Relaxed crystal structures

LaSi3As5 (R3m), relaxed in r2SCAN+rVV10:
{"group": "R3m", "cell": {"a": 7.21, "c": 13.896}, "sites": [["La", "3a", 0, 0, 0], ["Si", "9b", 0.1473, 0.8527, 0.4683], ["As", "3a", 0, 0, 0.3451], ["As", "3a", 0, 0, 0.5865], ["As", "9b", 0.1824, 0.8176, 0.8405]]}

LaSi3As5 (Cmcm), relaxed in r2SCAN+rVV10:
{"group": "Cmcm", "cell": {"a": 3.88, "b": 13.72, "c": 15.771}, "sites": [["La", "4c", 0, 0.5629, 0.25], ["Si", "4c", 0, 0.8334, 0.25], ["Si", "8f", 0, 0.8347, 0.0293], ["As", "4c", 0, 0.2306, 0.25], ["As", "8f", 0, 0.9456, 0.1396], ["As", "8f", 0, 0.6624, 0.0631]]}

LaSi3As5 (P-1), relaxed in r2SCAN+rVV10:
{"group": "P-1", "cell": {"a": 6.198, "b": 6.046, "c": 22.694, "alpha": 86.54, "beta": 85.61, "gamma": 89.98}, "sites": [["La", "2i", 0.9892, 0.7275, 0.1135], ["La", "2i", 0.4899, 0.229, 0.1051], ["Si", "2i", 0.0358, 0.1214, 0.2426], ["Si", "2i", 0.3743, 0.6194, 0.2418], ["Si", "2i", 0.4976, 0.7163, 0.3324], ["Si", "2i", 0.8591, 0.2165, 0.3325], ["Si", "2i", 0.5033, 0.0999, 0.3373], ["Si", "2i", 0.8494, 0.5986, 0.3401], ["As", "2i", 0.1993, 0.0417, -0.0026], ["As", "2i", 0.1991, 0.4597, -0.0027], ["As", "2i", 0.9713, 0.2223, 0.1455], ["As", "2i", 0.4845, 0.7237, 0.1438], ["As", "2i", 1.0104, 0.7294, 0.2491], ["As", "2i", 0.3987, 0.2283, 0.2444], ["As", "2i", 0.9581, 0.6812, 0.4338], ["As", "2i", 0.9602, 0.0925, 0.4278], ["As", "2i", 0.3463, 0.1806, 0.432], ["As", "2i", 0.3462, 0.5926, 0.4285]]}

LaSi3As5 (P21), relaxed in r2SCAN+rVV10:
{"group": "P2_1", "cell": {"a": 6.291, "b": 6.097, "c": 43.348, "beta": 86.52}, "sites": [["La", "2a", 0.9615, 0.02, 0.0918], ["La", "2a", 0.4581, 0.5195, 0.0958], ["La", "2a", 0.8711, 0.5196, 0.2096], ["La", "2a", 0.3745, 0.0196, 0.2053], ["Si", "2a", 0.0765, 0.4427, 0.0262], ["Si", "2a", 0.4024, 0.9417, 0.0256], ["Si", "2a", 0.7632, 0.9488, 0.2766], ["Si", "2a", 0.4219, 0.4456, 0.2757], ["Si", "2a", 0.2268, 0.9471, 0.3249], ["Si", "2a", 0.901, 0.4313, 0.3265], ["Si", "2a", 0.2442, 0.5646, 0.3221], ["Si", "2a", 0.3873, 0.4365, 0.3671], ["Si", "2a", 0.1994, 0.9366, 0.4122], ["Si", "2a", 0.8749, 0.4353, 0.413], ["Si", "2a", 0.6929, 0.9382, 0.4562], ["Si", "2a", 0.1631, 0.9365, 0.4996], ["As", "2a", 0.0491, 0.0555, 0.0212], ["As", "2a", 0.4346, 0.5537, 0.0228], ["As", "2a", 0.9604, 0.5215, 0.0762], ["As", "2a", 0.4712, 0.0225, 0.0762], ["As", "2a", 0.1109, 0.3076, 0.1522], ["As", "2a", 0.113, 0.7229, 0.1521], ["As", "2a", 0.7218, 0.8075, 0.1493], ["As", "2a", 0.7197, 0.2228, 0.1494], ["As", "2a", 0.8728, 0.0214, 0.2259], ["As", "2a", 0.3617, 0.5227, 0.2246], ["As", "2a", 0.7767, 0.558, 0.2803], ["As", "2a", 0.4026, 0.0564, 0.2779], ["As", "2a", 0.8685, 0.0476, 0.3263], ["As", "2a", 0.7241, 0.5995, 0.3698], ["As", "2a", 0.4149, 0.0508, 0.3683], ["As", "2a", 0.2283, 0.5502, 0.4151], ["As", "2a", 0.8472, 0.0504, 0.408], ["As", "2a", 0.6581, 0.5517, 0.4566], ["As", "2a", 0.3504, 0.0972, 0.4559], ["As", "2a", 0.1925, 0.5499, 0.4957]]}

LaSi3As5 (P1), relaxed in r2SCAN+rVV10:
{"group": "P1", "cell": {"a": 6.289, "b": 6.131, "c": 11.434, "alpha": 99.48, "beta": 81.47, "gamma": 90.46}, "sites": [["La", "1a", 0.968, 0.523, 0.009], ["La", "1a", 0.4649, 0.0078, 0.9914], ["Si", "1a", 0.8088, 0.0318, 0.2706], ["Si", "1a", 0.4653, 0.5233, 0.2643], ["Si", "1a", 0.25, 0.0843, 0.4574], ["Si", "1a", 0.9084, 0.5728, 0.4605], ["Si", "1a", 0.2565, 0.6982, 0.4438], ["Si", "1a", 0.375, 0.6108, 0.6153], ["As", "1a", 0.9511, 0.0461, 0.0726], ["As", "1a", 0.4429, 0.5354, 0.0647], ["As", "1a", 0.818, 0.6445, 0.2799], ["As", "1a", 0.4483, 0.1374, 0.2732], ["As", "1a", 0.8885, 0.1889, 0.4641], ["As", "1a", 0.7049, 0.7985, 0.6298], ["As", "1a", 0.4219, 0.2298, 0.6256], ["As", "1a", 0.1747, 0.1677, 0.8049], ["As", "1a", 0.7826, 0.6393, 0.7967], ["As", "1a", 0.1593, 0.7714, 0.7963]]}

LaSi3As5 (P21), relaxed in r2SCAN+rVV10:
{"group": "P2_1", "cell": {"a": 6.156, "b": 5.999, "c": 22.55, "beta": 86.54}, "sites": [["La", "2a", 0.9539, 0.52, 0.1145], ["La", "2a", 0.4595, 0.0202, 0.1046], ["Si", "2a", 0.8484, 0.9483, 0.2426], ["Si", "2a", 0.4956, 0.4396, 0.2471], ["Si", "2a", 0.3205, 0.9352, 0.3326], ["Si", "2a", 0.9609, 0.4458, 0.3454], ["Si", "2a", 0.3208, 0.5496, 0.3406], ["Si", "2a", 0.4432, 0.4171, 0.433], ["As", "2a", 0.1985, 0.3069, 0.0028], ["As", "2a", 0.1994, 0.7274, 0.0027], ["As", "2a", 0.9601, 0.0217, 0.1451], ["As", "2a", 0.4386, 0.5261, 0.148], ["As", "2a", 0.8597, 0.5524, 0.252], ["As", "2a", 0.481, 0.0471, 0.2416], ["As", "2a", 0.9521, 0.047, 0.3391], ["As", "2a", 0.8118, 0.524, 0.4447], ["As", "2a", 0.4079, 0.0265, 0.4282], ["As", "2a", 0.7651, 0.9418, 0.4655]]}

La4Si11As16 (Pmn21), no spin, relaxed in r2SCAN+rVV10:
{"group": "Pmn2_1", "cell": {"a": 37.776, "b": 6.264, "c": 6.079}, "sites": [["La", "4b", 0.1826, 0.9786, 0.52], ["La", "4b", 0.1871, 0.4798, 0.02], ["Si", "4b", 0.1057, 0.8993, 0.9469], ["Si", "4b", 0.1058, 0.5602, 0.4448], ["Si", "4b", 0.05, 0.3834, 0.9461], ["Si", "4b", 0.049, 0.061, 0.4292], ["Si", "4b", 0.0521, 0.4035, 0.5628], ["Si", "2a", 0, 0.5668, 0.4354], ["As", "4b", 0.2484, 0.1962, 0.3079], ["As", "4b", 0.2486, 0.198, 0.7243], ["As", "4b", 0.1638, 0.987, 0.0222], ["As", "4b", 0.1643, 0.4746, 0.5237], ["As", "4b", 0.1021, 0.9193, 0.5556], ["As", "4b", 0.104, 0.5379, 0.0546], ["As", "4b", 0.0488, 0.0241, 0.0461], ["As", "2a", 0, 0.9035, 0.6023], ["As", "2a", 0, 0.5888, 0.0489]]}

LaSi3As5 (Pnma), relaxed in r2SCAN+rVV10:
{"group": "Pnma", "cell": {"a": 7.781, "b": 3.857, "c": 28.153}, "sites": [["La", "4c", 0.0487, 0.25, 0.2077], ["Si", "4c", 0.0081, 0.25, 0.6651], ["Si", "4c", 0.173, 0.25, 0.5942], ["Si", "4c", 0.1955, 0.25, 0.4234], ["As", "4c", 0.1356, 0.25, 0.9481], ["As", "4c", 0.1676, 0.25, 0.7342], ["As", "4c", 0.1804, 0.25, 0.3392], ["As", "4c", 0.4089, 0.25, 0.0463], ["As", "4c", 0.4526, 0.25, 0.6227]]}
